Relaxed surfaces of NaTe4Ni20Ta4Cu4 (I4/mmm)

Miller indices refer to the conventional cell with roughly a = 3.6 Å, c = 69.9 Å. A slab's termination, or an adsorbate's site, needn't be the most stable one. Unless it was free, the lattice is the bulk crystal's, which may come from another functional.

A (001) slab (4 Cu, 1 Na, 20 Ni, 4 Ta and 4 Te atoms), relaxed in r2SCAN+rVV10:
33
Lattice="3.6563 0 0 0 3.6563 0 0 0 46.6703" pbc="T T F"
Te 0 0 7.449
Ni 1.828 0 9.167
Ni 0 1.828 9.167
Ni 0 0 10.932
Ta 1.828 1.828 10.965
Ni 1.828 0 12.671
Ni 0 1.828 12.671
Cu 0 0 14.352
Cu 1.828 1.828 14.351
Ni 1.828 0 16.03
Ni 0 1.828 16.03
Ta 1.828 1.828 17.741
Ni 0 0 17.769
Ni 1.828 0 19.539
Ni 0 1.828 19.539
Te 0 0 21.29
Na 1.828 1.828 23.335
Te 0 0 25.38
Ni 1.828 0 27.132
Ni 0 1.828 27.132
Ni 0 0 28.901
Ta 1.828 1.828 28.929
Ni 1.828 0 30.641
Ni 0 1.828 30.641
Cu 0 0 32.319
Cu 1.828 1.828 32.319
Ni 1.828 0 33.999
Ni 0 1.828 33.999
Ni 0 0 35.739
Ta 1.828 1.828 35.706
Ni 1.828 0 37.504
Ni 0 1.828 37.504
Te 0 0 39.221

A (112) slab (16 Cu, 4 Na, 80 Ni, 16 Ta and 16 Te atoms), relaxed in r2SCAN+rVV10 with the first 52 atoms held:
132
Lattice="5.1708 0 0 0 34.5844 0 0 0 25.0094" pbc="T T F"
Cu 0 25.237 10.544
Cu 2.585 25.238 10.544
Ni 1.293 10.348 10.724
Ni 3.878 10.348 10.724
Ta 0 28.621 10.798
Ni 2.585 28.645 10.799
Ni 1.293 13.842 10.986
Ni 3.878 13.842 10.986
Te 2.585 32.158 11.063
Na 0 34.198 11.216
Te 2.585 1.653 11.369
Ni 1.293 19.969 11.445
Ni 3.878 19.969 11.445
Ta 0 5.19 11.634
Ni 2.585 5.167 11.632
Ni 1.293 23.464 11.707
Ni 3.878 23.464 11.707
Cu 0 8.574 11.887
Cu 2.585 8.573 11.887
Ni 1.293 26.815 11.959
Ni 3.878 26.815 11.959
Ta 0 11.955 12.141
Ni 2.585 11.987 12.143
Ni 1.293 30.315 12.221
Ni 3.878 30.315 12.221
Te 2.585 15.454 12.403
Te 0 18.164 12.606
Ni 1.293 3.303 12.789
Ni 3.878 3.303 12.789
Ni 0 21.631 12.866
Ta 2.585 21.663 12.869
Ni 1.293 6.803 13.051
Ni 3.878 6.803 13.051
Cu 0 25.045 13.122
Cu 2.585 25.044 13.122
Ni 1.293 10.154 13.302
Ni 3.878 10.154 13.302
Ta 2.585 28.428 13.376
Ni 0 28.451 13.377
Ni 1.293 13.649 13.564
Ni 3.878 13.649 13.564
Te 0 31.965 13.641
Na 2.585 34.005 13.794
Te 0 1.46 13.947
Ni 1.293 19.776 14.023
Ni 3.878 19.776 14.023
Ni 0 4.973 14.21
Ta 2.585 4.997 14.212
Ni 1.293 23.27 14.285
Ni 3.878 23.27 14.285
Cu 0 8.38 14.465
Cu 2.585 8.381 14.466
Te 0 20.15 6.619
Ni 1.373 4.967 7.082
Ni 3.798 4.967 7.082
Te 0 30.939 7.339
Ni 1.358 12.887 7.661
Ni 3.813 12.887 7.661
Ta 2.585 22.115 7.849
Ni 0 22.245 7.794
Cu 2.585 25.444 7.931
Na 2.585 32.574 7.854
Te 0 3.071 7.955
Ni 1.264 7.165 8.009
Ni 3.907 7.165 8.009
Cu 0 25.423 8.055
Ni 1.262 10.56 8.236
Ni 3.908 10.56 8.236
Ni 0 28.71 8.318
Ta 2.585 28.744 8.378
Ni 1.303 20.258 8.82
Ni 3.868 20.258 8.82
Te 0 14.63 8.87
Ni 0 5.389 9.132
Ta 2.585 5.384 9.115
Ni 1.335 23.723 9.142
Ni 3.836 23.723 9.142
Cu 2.585 8.789 9.205
Cu 0 8.772 9.335
Ni 1.326 26.969 9.378
Ni 3.845 26.969 9.378
Ni 0 12.148 9.614
Ta 2.585 12.155 9.591
Ni 1.3 30.466 9.616
Ni 3.87 30.466 9.616
Te 2.585 18.421 9.882
Ni 1.268 3.478 10.213
Ni 3.903 3.478 10.213
Ta 0 21.892 10.282
Ni 2.585 21.853 10.283
Ni 1.308 7.028 10.511
Ni 3.863 7.028 10.511
Ni 1.277 26.59 14.499
Ni 3.894 26.59 14.499
Ta 2.585 11.726 14.728
Ni 0 11.765 14.727
Ni 1.318 30.14 14.797
Ni 3.853 30.14 14.797
Te 0 15.197 15.127
Ni 1.285 3.152 15.394
Ni 3.886 3.152 15.394
Ta 0 21.463 15.418
Ni 2.585 21.47 15.395
Ni 1.26 6.649 15.631
Ni 3.911 6.649 15.631
Cu 2.585 24.846 15.675
Cu 0 24.829 15.804
Ni 1.251 9.895 15.867
Ni 3.92 9.895 15.867
Ta 0 28.234 15.894
Ni 2.585 28.229 15.877
Te 2.585 18.988 16.14
Ni 1.283 13.36 16.19
Ni 3.888 13.36 16.19
Ta 0 4.874 16.632
Ni 2.585 4.908 16.692
Ni 1.323 23.058 16.774
Ni 3.848 23.058 16.774
Cu 2.585 8.195 16.955
Ni 1.322 26.453 17
Ni 3.849 26.453 17
Cu 0 8.174 17.078
Te 2.585 30.547 17.054
Na 0 1.044 17.155
Ni 2.585 11.373 17.216
Ta 0 11.503 17.161
Ni 1.228 20.731 17.349
Ni 3.943 20.731 17.349
Te 2.585 2.679 17.67
Ni 1.213 28.651 17.927
Ni 3.958 28.651 17.927
Te 2.585 13.468 18.39

A (110) slab (16 Cu, 4 Na, 80 Ni, 16 Ta and 16 Te atoms), relaxed in r2SCAN+rVV10 with the first 50 atoms held:
132
Lattice="5.1708 0 0 -2.5854 34.4876 0 0 0 25.2415" pbc="T T F"
Na 2.585 0 11.328
Te 0 2.046 11.328
Ni 0 5.569 11.328
Ta 2.585 5.592 11.328
Cu 0 8.985 11.328
Cu 2.585 8.986 11.328
Ni 0 12.408 11.328
Ta 2.585 12.376 11.328
Te 0 15.885 11.328
Te 2.585 18.602 11.328
Ta 0 22.112 11.328
Ni 2.585 22.079 11.328
Cu 0 25.501 11.328
Cu 2.585 25.503 11.328
Ta 0 28.896 11.328
Ni 2.585 28.919 11.328
Te 2.585 32.442 11.328
Ni 1.293 3.797 12.621
Ni 3.878 3.797 12.621
Ni 1.293 7.306 12.621
Ni 3.878 7.306 12.621
Ni 1.293 10.667 12.621
Ni 3.878 10.667 12.621
Ni 1.293 14.172 12.621
Ni 3.878 14.172 12.621
Ni -1.293 20.316 12.621
Ni 1.293 20.316 12.621
Ni -1.293 23.82 12.621
Ni 1.293 23.82 12.621
Ni -1.293 27.181 12.621
Ni 1.293 27.181 12.621
Ni -1.293 30.691 12.621
Ni 1.293 30.691 12.621
Na 0 0 13.913
Te 2.585 2.046 13.913
Ta 0 5.592 13.913
Ni 2.585 5.569 13.913
Cu 0 8.986 13.913
Cu 2.585 8.985 13.913
Ta 0 12.376 13.913
Ni 2.585 12.408 13.913
Te 2.585 15.885 13.913
Te 0 18.602 13.913
Ni 0 22.079 13.913
Ta 2.585 22.112 13.913
Cu 0 25.503 13.913
Cu 2.585 25.501 13.913
Ni 0 28.919 13.913
Ta 2.585 28.896 13.913
Te 0 32.442 13.913
Ni -1.364 21.545 6.804
Ni 1.364 21.545 6.804
Ni -1.373 29.463 6.807
Ni 1.373 29.463 6.807
Ni -1.265 23.808 7.559
Ni 1.265 23.808 7.559
Ni -1.26 27.2 7.565
Ni 1.26 27.2 7.565
Te 2.585 3.536 7.709
Te 0 31.288 7.82
Te 2.585 14.452 7.863
Te 0 19.719 7.859
Na 0 1.863 8.099
Cu 2.585 25.504 8.64
Cu 0 8.994 8.726
Ni 2.585 5.687 8.849
Cu 2.585 9.002 8.847
Ni 2.585 12.249 8.834
Ni 0 22.133 8.813
Ta 2.585 22.115 8.794
Cu 0 25.5 8.778
Ni 0 28.887 8.819
Ta 2.585 28.888 8.802
Ta 0 5.651 8.905
Ta 0 12.36 8.907
Ni 1.284 3.84 10.011
Ni 3.887 3.84 10.011
Ni 1.26 7.345 10.035
Ni 3.91 7.345 10.035
Ni 1.254 10.633 10.046
Ni 3.917 10.633 10.046
Ni 1.277 14.147 10.034
Ni 3.894 14.147 10.034
Ni -1.269 20.304 10.046
Ni 1.269 20.304 10.046
Ni -1.268 30.709 10.039
Ni 1.268 30.709 10.039
Ni -1.311 23.853 10.073
Ni 1.311 23.853 10.073
Ni -1.308 27.149 10.073
Ni 1.308 27.149 10.073
Ni 1.268 3.778 15.202
Ni 3.903 3.778 15.202
Ni 1.308 7.338 15.168
Ni 3.863 7.338 15.168
Ni 1.311 10.635 15.169
Ni 3.86 10.635 15.169
Ni 1.269 14.184 15.195
Ni 3.902 14.184 15.195
Ni -1.277 20.341 15.208
Ni 1.277 20.341 15.208
Ni -1.254 23.854 15.195
Ni 1.254 23.854 15.195
Ni -1.26 27.142 15.207
Ni 1.26 27.142 15.207
Ni -1.284 30.647 15.23
Ni 1.284 30.647 15.23
Ta 0 22.128 16.335
Ta 0 28.837 16.336
Ni 0 5.601 16.422
Ta 2.585 5.599 16.44
Ni 0 12.354 16.429
Ta 2.585 12.373 16.447
Ni 2.585 22.239 16.408
Cu 2.585 25.485 16.394
Ni 2.585 28.801 16.393
Cu 0 8.988 16.463
Cu 0 25.494 16.516
Cu 2.585 8.983 16.602
Na 0 32.625 17.142
Te 0 3.2 17.421
Te 0 14.769 17.383
Te 2.585 20.035 17.378
Te 2.585 30.952 17.533
Ni 1.26 7.287 17.677
Ni 3.911 7.287 17.677
Ni 1.265 10.679 17.682
Ni 3.905 10.679 17.682
Ni 1.373 5.024 18.434
Ni 3.798 5.024 18.434
Ni 1.364 12.943 18.438
Ni 3.807 12.943 18.438

A (116) slab (20 Cu, 5 Na, 100 Ni, 20 Ta and 20 Te atoms), relaxed in r2SCAN+rVV10 with the first 67 atoms held:
165
Lattice="5.1708 0 0 0 35.349 0 0 0 28.6863" pbc="T T F"
Na 0 31.945 11.821
Ta 2.585 9.238 12.014
Ni 0 9.269 12.021
Ni 1.293 4.008 12.163
Ni 3.878 4.008 12.163
Ni 1.293 27.957 12.249
Ni 3.878 27.957 12.249
Te 2.585 33.941 12.27
Cu 0 22.612 12.372
Cu 2.585 22.611 12.371
Ni 1.293 17.268 12.495
Ni 3.878 17.268 12.495
Te 0 12.662 12.784
Ni 1.293 7.287 12.9
Ni 3.878 7.287 12.9
Ni 2.585 2.03 13.043
Ta 0 2.052 13.048
Ni 0 25.945 13.121
Ta 2.585 25.922 13.116
Ni 1.293 20.687 13.264
Ni 3.878 20.687 13.264
Te 2.585 15.313 13.38
Ni 1.293 10.707 13.669
Ni 3.878 10.707 13.669
Cu 0 5.364 13.792
Cu 2.585 5.362 13.792
Ni 1.293 0.017 13.915
Ni 3.878 0.017 13.915
Te 0 29.382 13.894
Ni 1.293 23.966 14.001
Ni 3.878 23.966 14.001
Ni 2.585 18.705 14.143
Ta 0 18.737 14.15
Na 2.585 31.378 14.343
Ta 0 8.671 14.536
Ni 2.585 8.702 14.543
Ni 1.293 3.441 14.685
Ni 3.878 3.441 14.685
Ni 1.293 27.39 14.771
Ni 3.878 27.39 14.771
Te 0 33.374 14.792
Cu 0 22.044 14.894
Cu 2.585 22.045 14.894
Ni 1.293 16.701 15.017
Ni 3.878 16.701 15.017
Te 2.585 12.094 15.306
Ni 1.293 6.72 15.423
Ni 3.878 6.72 15.423
Ni 0 1.462 15.565
Ta 2.585 1.485 15.57
Ta 0 25.355 15.639
Ni 2.585 25.378 15.644
Ni 1.293 20.12 15.786
Ni 3.878 20.12 15.786
Te 0 14.746 15.902
Ni 1.293 10.139 16.192
Ni 3.878 10.139 16.192
Cu 0 4.795 16.315
Cu 2.585 4.796 16.315
Te 2.585 28.815 16.417
Ni 1.293 34.799 16.437
Ni 3.878 34.799 16.437
Ni 1.293 23.399 16.524
Ni 3.878 23.399 16.524
Ni 0 18.138 16.665
Ta 2.585 18.169 16.672
Na 0 30.811 16.866
Ni 1.209 19.84 7.066
Ni 3.962 19.84 7.066
Na 2.585 28.521 7.086
Te 2.585 17.839 7.666
Te 0 26.945 7.727
Ni 2.585 3.327 8.124
Ta 0 3.318 8.198
Ni 1.309 21.851 8.316
Ni 3.862 21.851 8.316
Cu 0 6.524 8.72
Ni 1.305 1.353 8.765
Ni 3.865 1.353 8.765
Cu 2.585 6.511 8.849
Ni 1.329 25.167 9.021
Ni 3.842 25.167 9.021
Te 2.585 12.036 9.102
Ta 0 19.921 9.151
Ni 2.585 19.948 9.164
Te 0 34.713 9.463
Ta 0 9.741 9.645
Ni 2.585 9.657 9.554
Ni 1.28 28.173 9.577
Ni 3.891 28.173 9.577
Ni 1.263 4.677 9.698
Ni 3.907 4.677 9.698
Cu 0 23.257 9.752
Cu 2.585 23.231 9.858
Ni 1.324 17.901 9.952
Ni 3.847 17.901 9.952
Ni 1.253 7.81 10.389
Ni 3.918 7.81 10.389
Ni 0 2.627 10.537
Ta 2.585 2.65 10.474
Te 0 15.962 10.706
Ta 0 26.386 10.677
Ni 2.585 26.43 10.686
Ni 1.276 21.316 10.779
Ni 3.895 21.316 10.779
Te 2.585 29.778 10.878
Ni 1.276 11.239 11.14
Ni 3.894 11.239 11.14
Ni 1.289 0.589 11.336
Ni 3.882 0.589 11.336
Cu 0 5.936 11.338
Cu 2.585 5.937 11.33
Ni 1.288 24.473 11.519
Ni 3.883 24.473 11.519
Ta 2.585 19.331 11.618
Ni 0 19.282 11.661
Ni 0 8.125 17.026
Ta 2.585 8.076 17.068
Ni 1.288 2.934 17.167
Ni 3.883 2.934 17.167
Cu 0 21.471 17.348
Cu 2.585 21.47 17.357
Ni 1.289 26.818 17.35
Ni 3.882 26.818 17.35
Ni 1.276 16.168 17.546
Ni 3.894 16.168 17.546
Te 2.585 32.978 17.809
Ni 1.276 6.091 17.907
Ni 3.895 6.091 17.907
Ta 0 1.022 18.009
Ni 2.585 0.978 18
Te 0 11.445 17.98
Ni 0 24.78 18.149
Ta 2.585 24.757 18.212
Ni 1.253 19.597 18.297
Ni 3.918 19.597 18.297
Ni 1.324 9.506 18.734
Ni 3.847 9.506 18.734
Cu 2.585 4.176 18.829
Cu 0 4.151 18.934
Ta 0 17.667 19.041
Ni 1.263 22.73 18.988
Ni 3.907 22.73 18.988
Ni 2.585 17.75 19.133
Ni 1.28 34.584 19.11
Ni 3.891 34.584 19.11
Te 0 28.043 19.223
Ta 0 7.486 19.535
Ni 2.585 7.459 19.523
Te 2.585 15.372 19.584
Ni 1.329 2.24 19.666
Ni 3.842 2.24 19.666
Cu 2.585 20.896 19.837
Ni 1.305 26.054 19.921
Ni 3.865 26.054 19.921
Cu 0 20.883 19.966
Ni 1.309 5.556 20.371
Ni 3.862 5.556 20.371
Ta 0 24.089 20.489
Ni 2.585 24.08 20.563
Te 0 0.463 20.959
Te 2.585 9.569 21.02
Ni 1.209 7.567 21.621
Ni 3.962 7.567 21.621
Na 2.585 34.235 21.6

A (114) slab (16 Cu, 4 Na, 80 Ni, 16 Ta and 16 Te atoms), relaxed in r2SCAN+rVV10 with the first 46 atoms held:
132
Lattice="5.1708 0 0 2.5854 34.8731 0 0 0 25.0195" pbc="T T F"
Ni 3.878 22.599 10.928
Ni 6.463 22.599 10.928
Te 5.171 31.317 10.928
Ni 1.293 5.884 11.036
Ni 3.878 5.884 11.036
Te 5.171 14.56 11.03
Na 2.585 33.34 11.231
Te 2.585 17.247 11.433
Ni 3.878 25.922 11.426
Ni 6.463 25.922 11.426
Te 2.585 0.49 11.535
Ni 1.293 9.208 11.535
Ni 3.878 9.208 11.535
Ni 2.585 20.685 11.948
Ni 3.878 29.393 11.947
Ni 6.463 29.393 11.947
Ta 5.171 20.717 11.953
Ni 2.585 3.974 12.057
Ta 5.171 3.997 12.061
Ni 1.293 12.674 12.054
Ni 3.878 12.674 12.054
Cu 2.585 24.071 12.456
Cu 5.171 24.07 12.456
Cu 2.585 7.352 12.564
Cu 5.171 7.353 12.564
Ni 3.878 18.749 12.965
Ni 6.463 18.749 12.965
Ni 2.585 27.449 12.962
Ta 5.171 27.426 12.959
Ni 1.293 2.03 13.073
Ni 3.878 2.03 13.073
Ni 2.585 10.738 13.071
Ta 5.171 10.706 13.066
Ni 3.878 22.215 13.485
Ni 6.463 22.215 13.485
Te 2.585 30.933 13.485
Ni 1.293 5.501 13.593
Ni 3.878 5.501 13.593
Te 2.585 14.176 13.587
Na 5.171 32.956 13.788
Te 5.171 16.863 13.99
Ni 3.878 25.539 13.983
Ni 6.463 25.539 13.983
Te 5.171 0.106 14.091
Ni 1.293 8.824 14.091
Ni 3.878 8.824 14.091
Te 2.585 30.381 7.13
Te 2.585 13.64 7.396
Ni 3.805 20.824 7.377
Ni 6.536 20.824 7.377
Ni 1.373 4.162 7.46
Ni 3.797 4.162 7.46
Cu 5.171 8.108 7.479
Cu 2.585 8.104 7.586
Na 5.171 31.968 7.756
Ni 2.585 28.084 7.95
Ni 2.585 11.319 8.027
Ta 5.171 28.145 8.031
Ta 5.171 11.413 8.118
Te 5.171 2.206 8.209
Te 5.171 18.86 8.152
Ni 1.253 6.278 8.524
Ni 3.918 6.278 8.524
Ni 3.9 22.951 8.46
Ni 6.441 22.951 8.46
Ni 3.891 26.265 8.878
Ni 6.451 26.265 8.878
Ni 1.252 9.541 8.998
Ni 3.919 9.541 8.998
Ta 2.585 21.067 9.431
Ni 5.171 21.096 9.448
Ni 3.882 29.745 9.379
Ni 6.46 29.745 9.379
Ta 2.585 4.366 9.53
Ni 1.275 13.021 9.496
Ni 3.895 13.021 9.496
Ni 5.171 4.382 9.56
Cu 2.585 24.422 9.841
Cu 5.171 24.447 9.924
Cu 2.585 7.694 10.025
Cu 5.171 7.72 10.04
Ni 3.905 19.11 10.415
Ni 6.436 19.11 10.415
Ta 2.585 27.776 10.389
Ni 5.171 27.827 10.415
Ni 1.271 2.394 10.515
Ni 3.899 2.394 10.515
Ta 2.585 11.067 10.5
Ni 5.171 11.104 10.521
Ni 5.171 20.319 14.498
Ta 2.585 20.356 14.519
Ni 3.899 29.029 14.505
Ni 6.442 29.029 14.505
Ta 2.585 3.647 14.631
Ni 5.171 3.596 14.605
Ni 1.266 12.313 14.605
Ni 3.905 12.313 14.605
Cu 2.585 23.729 14.994
Cu 5.171 23.703 14.98
Cu 5.171 6.976 15.096
Cu 2.585 7.001 15.179
Ni 3.895 18.402 15.523
Ni 6.446 18.402 15.523
Ni 5.171 27.041 15.46
Ta 2.585 27.057 15.49
Ni 1.289 1.678 15.641
Ni 3.882 1.678 15.641
Ni 5.171 10.327 15.572
Ta 2.585 10.356 15.588
Ni 3.919 21.882 16.022
Ni 6.423 21.882 16.022
Ni 1.28 5.158 16.142
Ni 3.891 5.158 16.142
Ni 3.918 25.145 16.496
Ni 6.423 25.145 16.496
Ni 1.27 8.472 16.559
Ni 3.9 8.472 16.559
Te 5.171 29.217 16.81
Te 5.171 12.563 16.868
Ta 5.171 20.01 16.901
Ta 5.171 3.278 16.988
Ni 2.585 20.104 16.993
Ni 2.585 3.339 17.07
Na 2.585 34.328 17.263
Cu 2.585 23.319 17.434
Cu 5.171 23.315 17.54
Ni 1.365 10.599 17.643
Ni 3.805 10.599 17.643
Te 2.585 17.783 17.624
Ni 3.797 27.261 17.56
Ni 6.544 27.261 17.56
Te 2.585 1.042 17.889

A (110) slab (16 Cu, 4 Na, 80 Ni, 16 Ta and 16 Te atoms), relaxed in r2SCAN+rVV10 with the first 66 atoms held:
132
Lattice="5.1708 0 0 -2.5854 34.4876 0 0 0 23.9488" pbc="T T F"
Ni 1.293 3.797 10.035
Ni 3.878 3.797 10.035
Ni 1.293 7.306 10.035
Ni 3.878 7.306 10.035
Ni 1.293 10.667 10.035
Ni 3.878 10.667 10.035
Ni 1.293 14.172 10.035
Ni 3.878 14.172 10.035
Ni -1.293 20.316 10.035
Ni 1.293 20.316 10.035
Ni -1.293 23.82 10.035
Ni 1.293 23.82 10.035
Ni -1.293 27.181 10.035
Ni 1.293 27.181 10.035
Ni -1.293 30.691 10.035
Ni 1.293 30.691 10.035
Na 2.585 0 11.328
Te 0 2.046 11.328
Ni 0 5.569 11.328
Ta 2.585 5.592 11.328
Cu 0 8.985 11.328
Cu 2.585 8.986 11.328
Ni 0 12.408 11.328
Ta 2.585 12.376 11.328
Te 0 15.885 11.328
Te 2.585 18.602 11.328
Ta 0 22.112 11.328
Ni 2.585 22.079 11.328
Cu 0 25.501 11.328
Cu 2.585 25.503 11.328
Ta 0 28.896 11.328
Ni 2.585 28.919 11.328
Te 2.585 32.442 11.328
Ni 1.293 3.797 12.621
Ni 3.878 3.797 12.621
Ni 1.293 7.306 12.621
Ni 3.878 7.306 12.621
Ni 1.293 10.667 12.621
Ni 3.878 10.667 12.621
Ni 1.293 14.172 12.621
Ni 3.878 14.172 12.621
Ni -1.293 20.316 12.621
Ni 1.293 20.316 12.621
Ni -1.293 23.82 12.621
Ni 1.293 23.82 12.621
Ni -1.293 27.181 12.621
Ni 1.293 27.181 12.621
Ni -1.293 30.691 12.621
Ni 1.293 30.691 12.621
Na 0 0 13.913
Te 2.585 2.046 13.913
Ta 0 5.592 13.913
Ni 2.585 5.569 13.913
Cu 0 8.986 13.913
Cu 2.585 8.985 13.913
Ta 0 12.376 13.913
Ni 2.585 12.408 13.913
Te 2.585 15.885 13.913
Te 0 18.602 13.913
Ni 0 22.079 13.913
Ta 2.585 22.112 13.913
Cu 0 25.503 13.913
Cu 2.585 25.501 13.913
Ni 0 28.919 13.913
Ta 2.585 28.896 13.913
Te 0 32.442 13.913
Ni 1.238 4.929 6.848
Ni 3.933 4.929 6.848
Ni 1.225 12.947 6.781
Ni 3.945 12.947 6.781
Ni -1.36 21.541 6.781
Ni 1.36 21.541 6.781
Ni -1.348 29.559 6.848
Ni 1.348 29.559 6.848
Ni 1.326 7.256 7.539
Ni 3.845 7.256 7.539
Ni 1.318 10.68 7.542
Ni 3.853 10.68 7.542
Ni -1.267 23.808 7.542
Ni 1.267 23.808 7.542
Ni -1.259 27.232 7.539
Ni 1.259 27.232 7.539
Te 2.585 3.064 7.861
Te 2.585 14.774 7.856
Te 0 19.714 7.856
Te 0 31.424 7.861
Na 0 0 8.578
Cu 0 8.973 8.637
Cu 2.585 25.514 8.637
Ta 0 5.594 8.785
Ni 2.585 5.57 8.809
Cu 2.585 8.978 8.756
Ta 0 12.384 8.77
Ni 2.585 12.372 8.793
Ni 0 22.115 8.793
Ta 2.585 22.103 8.77
Cu 0 25.509 8.756
Ni 0 28.917 8.809
Ta 2.585 28.894 8.785
Ni 1.307 3.817 15.215
Ni 3.864 3.817 15.215
Ni 1.324 7.333 15.214
Ni 3.847 7.333 15.214
Ni 1.331 10.634 15.195
Ni 3.839 10.634 15.195
Ni 1.309 14.148 15.208
Ni 3.862 14.148 15.208
Ni -1.277 20.34 15.208
Ni 1.277 20.34 15.208
Ni -1.254 23.854 15.195
Ni 1.254 23.854 15.195
Ni -1.261 27.155 15.214
Ni 1.261 27.155 15.214
Ni -1.279 30.671 15.215
Ni 1.279 30.671 15.215
Ta 2.585 5.611 16.333
Ta 2.585 12.361 16.334
Ta 0 22.126 16.334
Ta 0 28.877 16.333
Ni 0 5.652 16.397
Cu 0 8.998 16.391
Ni 0 12.25 16.408
Ni 2.585 22.238 16.408
Cu 2.585 25.489 16.391
Ni 2.585 28.836 16.397
Na 2.585 0 16.522
Cu 2.585 8.99 16.51
Cu 0 25.498 16.51
Te 0 3.436 17.409
Te 0 14.451 17.379
Te 2.585 20.036 17.379
Te 2.585 31.051 17.409

A (101) slab (12 Cu, 3 Na, 60 Ni, 12 Ta and 12 Te atoms), relaxed in r2SCAN+rVV10 with the first 35 atoms held:
99
Lattice="3.6563 0 0 -1.8281 34.536 0 0 0 25.6369" pbc="T T F"
Te 0 32.203 10.885
Te 1.828 1.753 11.101
Ni 0 3.501 11.194
Ni 1.828 5.271 11.288
Ni 0 7.006 11.38
Cu 1.828 8.682 11.468
Ni 0 10.362 11.558
Ni 1.828 12.1 11.65
Ni 0 13.862 11.743
Te 1.828 15.573 11.834
Ni 0 19.997 12.068
Ta 1.828 21.79 12.163
Ni 0 23.497 12.254
Cu 1.828 25.175 12.343
Ni 0 26.853 12.432
Ta 1.828 28.565 12.522
Ni 0 30.357 12.617
Na 1.828 34.149 12.818
Ni 1.828 3.404 13.019
Ta 0 5.197 13.114
Ni 1.828 6.909 13.205
Cu 0 8.586 13.294
Ni 1.828 10.265 13.383
Ta 0 11.971 13.474
Ni 1.828 13.765 13.569
Te 0 18.189 13.803
Ni 1.828 19.9 13.894
Ni 0 21.661 13.987
Ni 1.828 23.4 14.079
Cu 0 25.08 14.168
Ni 1.828 26.756 14.257
Ni 0 28.491 14.349
Ni 1.828 30.261 14.443
Te 0 32.009 14.536
Te 1.828 1.559 14.752
Te 1.828 3.458 6.144
Ni 0 3.797 7.66
Ni 1.828 5.497 7.713
Ni 0 7.223 7.814
Te 1.828 15.344 7.763
Cu 1.828 8.878 7.896
Ni 0 10.536 8.011
Ni 0 13.792 7.991
Ni 1.828 12.201 8.077
Ni 0 20.533 8.392
Na 0 1.232 8.48
Ta 1.828 22.183 8.537
Cu 1.828 25.413 8.564
Ni 0 23.81 8.747
Ni 0 26.99 8.933
Ta 1.828 28.683 8.929
Ni 0 30.386 9.052
Ni 1.828 3.605 9.369
Ta 0 5.438 9.451
Ni 1.828 7.129 9.574
Cu 0 8.775 9.649
Ni 1.828 10.432 9.759
Ta 0 12.151 9.813
Ni 1.828 13.979 9.878
Te 0 18.523 9.913
Ni 1.828 20.217 10.141
Ni 0 21.932 10.344
Ni 1.828 23.646 10.448
Cu 0 25.286 10.595
Ni 1.828 26.933 10.619
Ni 0 28.66 10.716
Ni 1.828 30.427 10.781
Ni 0 3.335 14.856
Ni 1.828 5.102 14.921
Ni 0 6.829 15.018
Cu 1.828 8.476 15.042
Ni 0 10.116 15.189
Ni 1.828 11.83 15.293
Ni 0 13.545 15.496
Te 1.828 15.239 15.724
Ni 0 19.783 15.759
Ta 1.828 21.611 15.824
Ni 0 23.33 15.878
Cu 1.828 24.987 15.988
Ni 0 26.633 16.063
Ta 1.828 28.324 16.186
Ni 0 30.156 16.268
Ni 1.828 3.376 16.585
Ta 0 5.079 16.708
Ni 1.828 6.772 16.703
Ni 1.828 9.952 16.89
Cu 0 8.349 17.073
Ta 0 11.579 17.1
Ni 1.828 13.228 17.245
Na 1.828 32.53 17.157
Ni 1.828 19.97 17.646
Ni 0 21.561 17.56
Ni 1.828 23.226 17.626
Cu 0 24.884 17.741
Ni 1.828 26.539 17.823
Te 0 18.418 17.874
Ni 0 28.265 17.924
Ni 1.828 29.965 17.977
Te 0 30.304 19.493
